Relaxed crystal structures

K5Ba2Te3 (R3m), relaxed in r2SCAN+rVV10:
{"group": "R3m", "cell": {"a": 5.103, "c": 75.304}, "sites": [["K", "3a", 0, 0, 0], ["K", "3a", 0, 0, 0.1441], ["K", "3a", 0, 0, 0.5244], ["K", "3a", 0, 0, 0.2386], ["K", "3a", 0, 0, 0.6195], ["Ba", "3a", 0, 0, 0.7126], ["Ba", "3a", 0, 0, 0.4315], ["Te", "3a", 0, 0, 0.3531], ["Te", "3a", 0, 0, 0.0721], ["Te", "3a", 0, 0, 0.791]]}

K2Ba2Te3 (R-3m), relaxed in r2SCAN+rVV10:
{"group": "R-3m", "cell": {"a": 5.114, "c": 37.535}, "sites": [["Te", "3a", 0, 0, 0], ["Ba", "6c", 0, 0, 0.7189], ["Te", "6c", 0, 0, 0.4383], ["K", "6c", 0, 0, 0.1468]]}

HgHf3Te6 (R3m), relaxed in r2SCAN+rVV10:
{"group": "R3m", "cell": {"a": 3.963, "c": 68.704}, "sites": [["Hf", "3a", 0, 0, 0.3601], ["Hf", "3a", 0, 0, 0.4585], ["Hf", "3a", 0, 0, 0.5571], ["Hg", "3a", 0, 0, 0.2909], ["Te", "3a", 0, 0, 0.0012], ["Te", "3a", 0, 0, 0.7188], ["Te", "3a", 0, 0, 0.0997], ["Te", "3a", 0, 0, 0.8173], ["Te", "3a", 0, 0, 0.1983], ["Te", "3a", 0, 0, 0.9159]]}

Li7MgTe2 (R3m), relaxed in r2SCAN+rVV10:
{"group": "R3m", "cell": {"a": 4.665, "c": 32.911}, "sites": [["Te", "3a", 0, 0, 0], ["Te", "3a", 0, 0, 0.4504], ["Li", "3a", 0, 0, 0.3656], ["Li", "3a", 0, 0, 0.0861], ["Li", "3a", 0, 0, 0.8115], ["Li", "3a", 0, 0, 0.1879], ["Li", "3a", 0, 0, 0.5406], ["Li", "3a", 0, 0, 0.2701], ["Li", "3a", 0, 0, 0.6333], ["Mg", "3a", 0, 0, 0.9029]]}

Li4Te (R-3m), relaxed in r2SCAN+rVV10:
{"group": "R-3m", "cell": {"a": 4.62, "c": 32.335}, "sites": [["Li", "6c", 0, 0, 0.0415], ["Li", "6c", 0, 0, 0.1403], ["Li", "6c", 0, 0, 0.316], ["Li", "6c", 0, 0, 0.4105], ["Te", "6c", 0, 0, 0.2266]]}

MgSc4Te4Se (R3m), relaxed in r2SCAN+rVV10:
{"group": "R3m", "cell": {"a": 4.031, "c": 51.717}, "sites": [["Mg", "3a", 0, 0, 0], ["Sc", "3a", 0, 0, 0.7269], ["Sc", "3a", 0, 0, 0.7953], ["Sc", "3a", 0, 0, 0.1946], ["Sc", "3a", 0, 0, 0.2632], ["Te", "3a", 0, 0, 0.0939], ["Te", "3a", 0, 0, 0.495], ["Te", "3a", 0, 0, 0.8961], ["Te", "3a", 0, 0, 0.632], ["Se", "3a", 0, 0, 0.3622]]}

Hg2ZrTe2 (R3m), relaxed in r2SCAN+rVV10:
{"group": "R3m", "cell": {"a": 3.991, "c": 63.472}, "sites": [["Zr", "3a", 0, 0, 0.3604], ["Zr", "3a", 0, 0, 0.4655], ["Te", "3a", 0, 0, -0.0014], ["Te", "3a", 0, 0, 0.7213], ["Te", "3a", 0, 0, 0.1046], ["Te", "3a", 0, 0, 0.8273], ["Hg", "3a", 0, 0, 0.1997], ["Hg", "3a", 0, 0, 0.5634], ["Hg", "3a", 0, 0, 0.9272], ["Hg", "3a", 0, 0, 0.2911]]}

Ca3Y2Te3Se2 (R3m), relaxed in r2SCAN+rVV10:
{"group": "R3m", "cell": {"a": 4.29, "c": 53.003}, "sites": [["Y", "3a", 0, 0, 0.6951], ["Y", "3a", 0, 0, 0.3069], ["Ca", "3a", 0, 0, 0.1008], ["Ca", "3a", 0, 0, 0.4967], ["Ca", "3a", 0, 0, 0.9014], ["Te", "3a", 0, 0, 0.398], ["Te", "3a", 0, 0, 0.1993], ["Te", "3a", 0, 0, 0.6041], ["Se", "3a", 0, 0, 0.001], ["Se", "3a", 0, 0, 0.7986]]}

Ca3Y2Te3Se2 (R3m), relaxed in r2SCAN:
{"group": "R3m", "cell": {"a": 4.311, "c": 53.237}, "sites": [["Y", "3a", 0, 0, 0.6951], ["Y", "3a", 0, 0, 0.3072], ["Ca", "3a", 0, 0, 0.1008], ["Ca", "3a", 0, 0, 0.4968], ["Ca", "3a", 0, 0, 0.9016], ["Te", "3a", 0, 0, 0.398], ["Te", "3a", 0, 0, 0.1994], ["Te", "3a", 0, 0, 0.6043], ["Se", "3a", 0, 0, 0.0012], ["Se", "3a", 0, 0, 0.7987]]}

Ca3Y2Te2SeS2 (R3m), relaxed in r2SCAN:
{"group": "R3m", "cell": {"a": 4.168, "c": 52.011}, "sites": [["Y", "3a", 0, 0, 0.6923], ["Y", "3a", 0, 0, 0.3055], ["Ca", "3a", 0, 0, 0.1021], ["Ca", "3a", 0, 0, 0.4967], ["Ca", "3a", 0, 0, 0.8958], ["Te", "3a", 0, 0, 0.3972], ["Te", "3a", 0, 0, 0.6006], ["Se", "3a", 0, 0, 0.1965], ["S", "3a", 0, 0, -0.0011], ["S", "3a", 0, 0, 0.7991]]}

Ca3NdTbTe2Se3 (R3m), relaxed in r2SCAN+rVV10:
{"group": "R3m", "cell": {"a": 4.263, "c": 52.638}, "sites": [["Nd", "3a", 0, 0, 0.6977], ["Tb", "3a", 0, 0, 0.3065], ["Ca", "3a", 0, 0, 0.1062], ["Ca", "3a", 0, 0, 0.5029], ["Ca", "3a", 0, 0, 0.8997], ["Te", "3a", 0, 0, 0.4033], ["Te", "3a", 0, 0, 0.603], ["Se", "3a", 0, 0, 0.0003], ["Se", "3a", 0, 0, 0.8046], ["Se", "3a", 0, 0, 0.2017]]}

Na2Nd2TbTe2Se3 (R3m), relaxed in r2SCAN:
{"group": "R3m", "cell": {"a": 4.299, "c": 53.981}, "sites": [["Nd", "3a", 0, 0, 0.6976], ["Tb", "3a", 0, 0, 0.3023], ["Na", "3a", 0, 0, 0.1034], ["Nd", "3a", 0, 0, 0.5007], ["Na", "3a", 0, 0, 0.8977], ["Te", "3a", 0, 0, 0.3995], ["Te", "3a", 0, 0, 0.6023], ["Se", "3a", 0, 0, -0.0016], ["Se", "3a", 0, 0, 0.8037], ["Se", "3a", 0, 0, 0.1979]]}

NaLiY3Te2Se3 (R3m), relaxed in r2SCAN+rVV10:
{"group": "R3m", "cell": {"a": 4.161, "c": 51.975}, "sites": [["Y", "3a", 0, 0, 0.6996], ["Y", "3a", 0, 0, 0.3029], ["Y", "3a", 0, 0, 0.5063], ["Na", "3a", 0, 0, 0.1076], ["Li", "3a", 0, 0, 0.9002], ["Te", "3a", 0, 0, 0.4015], ["Te", "3a", 0, 0, 0.6007], ["Se", "3a", 0, 0, 0.0012], ["Se", "3a", 0, 0, 0.8091], ["Se", "3a", 0, 0, 0.2035]]}

Ca3NdTbTe3Se2 (R3m), relaxed in r2SCAN:
{"group": "R3m", "cell": {"a": 4.335, "c": 53.843}, "sites": [["Nd", "3a", 0, 0, 0.7017], ["Tb", "3a", 0, 0, 0.3023], ["Ca", "3a", 0, 0, 0.1078], ["Ca", "3a", 0, 0, 0.5028], ["Ca", "3a", 0, 0, 0.8979], ["Te", "3a", 0, 0, 0.4059], ["Te", "3a", 0, 0, 0.6004], ["Te", "3a", 0, 0, 0.0004], ["Se", "3a", 0, 0, 0.8054], ["Se", "3a", 0, 0, 0.2009]]}

Na2Nd3Te2Se3 (R3m), relaxed in r2SCAN:
{"group": "R3m", "cell": {"a": 4.349, "c": 53.964}, "sites": [["Nd", "3a", 0, 0, 0.7033], ["Nd", "3a", 0, 0, 0.2977], ["Nd", "3a", 0, 0, 0.505], ["Na", "3a", 0, 0, 0.1084], ["Na", "3a", 0, 0, 0.9015], ["Te", "3a", 0, 0, 0.0005], ["Te", "3a", 0, 0, 0.4046], ["Se", "3a", 0, 0, 0.6015], ["Se", "3a", 0, 0, 0.8084], ["Se", "3a", 0, 0, 0.2017]]}

K2Nd3Te2Se2S (R3m), relaxed in r2SCAN+rVV10:
{"group": "R3m", "cell": {"a": 4.334, "c": 57.463}, "sites": [["Nd", "3a", 0, 0, 0.6964], ["Nd", "3a", 0, 0, 0.304], ["Nd", "3a", 0, 0, 0.498], ["K", "3a", 0, 0, 0.1033], ["K", "3a", 0, 0, 0.8969], ["Te", "3a", 0, 0, 0.3956], ["Te", "3a", 0, 0, 0.6047], ["Se", "3a", 0, 0, 0.0002], ["S", "3a", 0, 0, 0.806], ["Se", "3a", 0, 0, 0.1929]]}
